Relaxed surfaces of BiIrSe (P213)

Miller indices refer to the conventional cell with roughly a = 6.3 Å. A slab's termination, or an adsorbate's site, needn't be the most stable one. Unless it was free, the lattice is the bulk crystal's, which may come from another functional.

A (210) slab (16 Bi, 16 Ir and 16 Se atoms), relaxed in r2SCAN:
48
Lattice="6.3447 0 0 0 14.1871 0 0 0 25.7352" pbc="T T F"
Bi 4.316 1.623 7.946
Se 1.428 0.452 8.135
Se 3.775 12.336 8.071
Bi 6.306 5.014 8.251
Se 5.376 8.926 8.328
Ir 3.207 10.039 8.633
Bi 2.283 7.474 8.719
Ir 5.752 13.59 8.723
Bi 0.694 11.067 8.986
Se 2.33 3.748 9.053
Ir 0.237 2.252 9.217
Ir 3.176 14.035 9.846
Ir 6.202 7.128 9.979
Se 3.831 6.698 10.921
Bi 3.965 10.242 11.123
Se 5.459 3.231 11.19
Bi 5.443 13.816 11.322
Ir 3.156 4.259 11.357
Ir 0.054 11.3 11.598
Bi 2.273 1.738 11.699
Se 2.357 12.404 11.731
Bi 0.747 5.364 11.812
Se 0.683 8.81 11.758
Ir 3.019 8.351 12.755
Ir 6.191 1.58 12.98
Bi 3.919 4.567 13.924
Se 3.855 1.121 13.977
Bi 5.446 8.193 14.037
Se 5.53 11.714 14.004
Ir 3.227 12.818 14.138
Ir 6.328 5.672 14.379
Bi 2.27 10.302 14.413
Se 2.286 6.7 14.545
Bi 0.793 13.877 14.612
Se 0.659 3.233 14.814
Ir 3.029 2.803 15.756
Ir 0.004 10.083 15.889
Ir 3.409 7.679 16.518
Se 5.502 6.183 16.682
Bi 3.866 13.051 16.75
Bi 5.455 2.457 17.016
Ir 2.58 10.528 17.012
Ir 0.035 14.079 17.102
Se 2.204 1.005 17.407
Bi 3.134 4.917 17.485
Se 4.601 9.479 17.6
Se 0.603 11.782 17.664
Bi 1.143 8.308 17.789

A (210) slab (16 Bi, 16 Ir and 16 Se atoms), relaxed in r2SCAN with the first 20 atoms held:
48
Lattice="6.3447 0 0 0 14.1871 0 0 0 24.8187" pbc="T T F"
Bi 5.522 13.819 10.143
Ir 3.256 4.293 10.346
Ir 0.083 11.312 10.57
Bi 2.349 1.787 10.772
Bi 0.823 5.36 10.826
Se 0.766 8.855 10.848
Se 2.406 12.378 10.801
Ir 3.089 8.4 11.839
Ir 6.261 1.531 11.914
Se 3.939 1.076 12.905
Bi 3.995 4.571 12.927
Bi 5.522 8.144 12.981
Se 5.578 11.74 12.952
Ir 3.256 12.806 13.183
Ir 0.083 5.638 13.407
Se 2.406 6.703 13.638
Bi 2.349 10.299 13.61
Se 0.766 3.18 13.686
Bi 0.823 13.873 13.663
Ir 3.089 2.726 14.677
Bi 4.182 1.697 7.213
Bi 5.752 5.218 7.222
Se 3.57 12.36 7.277
Se 5.343 8.788 7.35
Ir 3.273 10.072 7.689
Bi 2.241 7.484 7.782
Se 2.607 3.879 7.948
Bi 0.58 11.059 7.901
Se 0.854 0.383 8.007
Ir 0.16 2.825 8.082
Ir 3.125 14.066 8.973
Ir 6.196 7.156 9.052
Se 3.854 6.753 9.99
Se 5.541 3.257 10.182
Bi 4.006 10.266 10.174
Ir 0.023 10.033 14.917
Se 5.74 6.14 15.713
Bi 5.484 2.444 15.821
Ir 3.411 7.085 15.753
Bi 3.891 13.069 15.804
Ir 2.543 10.722 16.16
Ir 0.062 14.12 16.17
Se 4.419 9.292 16.304
Se 2.257 1.012 16.446
Bi 2.595 4.577 16.653
Se 0.476 11.807 16.706
Bi 1.207 8.287 16.785
Ir 6.316 4.504 17.215

A (100) slab (8 Bi, 8 Ir and 8 Se atoms), relaxed in r2SCAN:
24
Lattice="6.3447 0 0 0 6.3447 0 0 0 25.623" pbc="T T F"
Bi 0.927 4.141 7.177
Se 2.41 0.894 7.383
Ir 3.225 3.093 8.112
Ir 0.243 0.107 8.382
Se 5.612 2.445 8.713
Bi 4.063 5.54 8.818
Bi 2.336 2.279 10.436
Se 0.799 5.486 10.472
Ir 6.269 3.226 11.125
Ir 3.121 6.195 11.293
Bi 5.542 0.771 12.031
Se 3.952 3.89 11.98
Se 2.393 0.718 13.643
Bi 0.803 3.943 13.592
Ir 3.224 3.023 14.33
Ir 0.076 0.053 14.498
Se 5.546 2.313 15.151
Bi 4.009 5.452 15.187
Bi 2.282 2.368 16.805
Se 0.733 5.617 16.91
Ir 6.102 3.279 17.241
Ir 3.12 6.265 17.511
Se 3.935 4.066 18.24
Bi 5.417 0.969 18.446

A (110) slab (12 Bi, 12 Ir and 12 Se atoms), relaxed in r2SCAN:
36
Lattice="6.3447 0 0 0 8.9727 0 0 0 27.9944" pbc="T T F"
Se 3.357 8.957 7.389
Bi 0.653 7.959 8.201
Ir 3.396 6.833 8.434
Se 5.45 5.574 8.454
Ir 3.084 1.988 8.624
Bi 5.733 2.236 9.244
Bi 2.365 4.475 9.417
Ir 6.266 4.603 10.597
Ir 0.187 0.021 10.701
Se 2.455 1.095 10.709
Bi 4.097 7.859 10.739
Se 3.961 4.459 11.704
Se 0.818 6.734 11.763
Ir 3.29 2.25 12.778
Bi 0.853 3.422 12.839
Se 5.626 1.176 12.856
Ir 3.118 6.591 12.886
Bi 5.567 6.731 14.01
Bi 2.394 8.972 13.984
Ir 6.29 0.139 15.109
Se 2.454 5.553 15.138
Bi 4.025 3.307 15.156
Ir 0.118 4.48 15.216
Se 3.991 8.968 16.231
Se 0.788 2.271 16.291
Se 5.627 5.635 17.285
Ir 3.359 6.708 17.293
Bi 0.925 7.843 17.255
Ir 3.093 2.126 17.398
Bi 5.538 2.254 18.577
Bi 2.561 4.494 18.75
Ir 6.256 4.742 19.37
Se 2.278 1.155 19.54
Ir 0.224 8.869 19.56
Bi 3.826 7.743 19.793
Se 0.184 6.745 20.606

A (211) slab (16 Bi, 16 Ir and 16 Se atoms), relaxed in r2SCAN with the first 21 atoms held:
48
Lattice="8.9727 0 0 0 10.9893 0 0 0 25.3759" pbc="T T F"
Ir 4.486 10.941 10.579
Bi 1.164 5.97 11.115
Se 3.327 8.715 11.113
Bi 0 2.307 11.69
Ir 2.361 3.615 11.67
Ir 6.73 3.807 11.738
Se 4.486 5.052 11.695
Bi 6.73 7.732 11.738
Se 6.73 10.485 11.738
Se 3.402 1.389 12.408
Bi 1.079 9.633 12.41
Ir 4.369 7.278 12.966
Ir 0 7.278 13.17
Bi 5.65 2.307 13.706
Se 7.813 5.052 13.703
Ir 2.243 0.144 14.329
Se 0 1.389 14.285
Bi 2.243 4.069 14.329
Se 2.243 6.822 14.329
Bi 4.486 9.633 14.28
Ir 6.847 10.941 14.261
Bi 0.424 6.192 7.484
Ir 8.956 3.646 8.43
Se 7.904 1.378 8.535
Bi 5.14 9.18 8.516
Bi 2.272 0.388 9.029
Bi 4.46 6.042 8.952
Ir 6.999 7.255 9.101
Se 0.009 8.793 9.085
Se 2.2 3.224 9.186
Ir 2.184 7.518 9.198
Bi 5.551 2.297 9.707
Se 7.817 5.077 9.937
Ir 8.884 10.928 10.384
Se 8.012 8.719 14.921
Bi 5.483 6.038 15.056
Ir 8.706 3.72 15.459
Ir 4.499 3.653 15.868
Se 3.184 1.496 16.396
Bi 1.256 9.644 16.511
Ir 3.019 7.465 16.576
Ir 6.645 7.791 16.67
Ir 3.977 10.163 16.745
Se 6.687 3.11 16.823
Bi 6.561 0.14 16.947
Bi 8.559 5.944 17.122
Se 3.048 5.124 17.267
Se 4.685 8.273 18.128
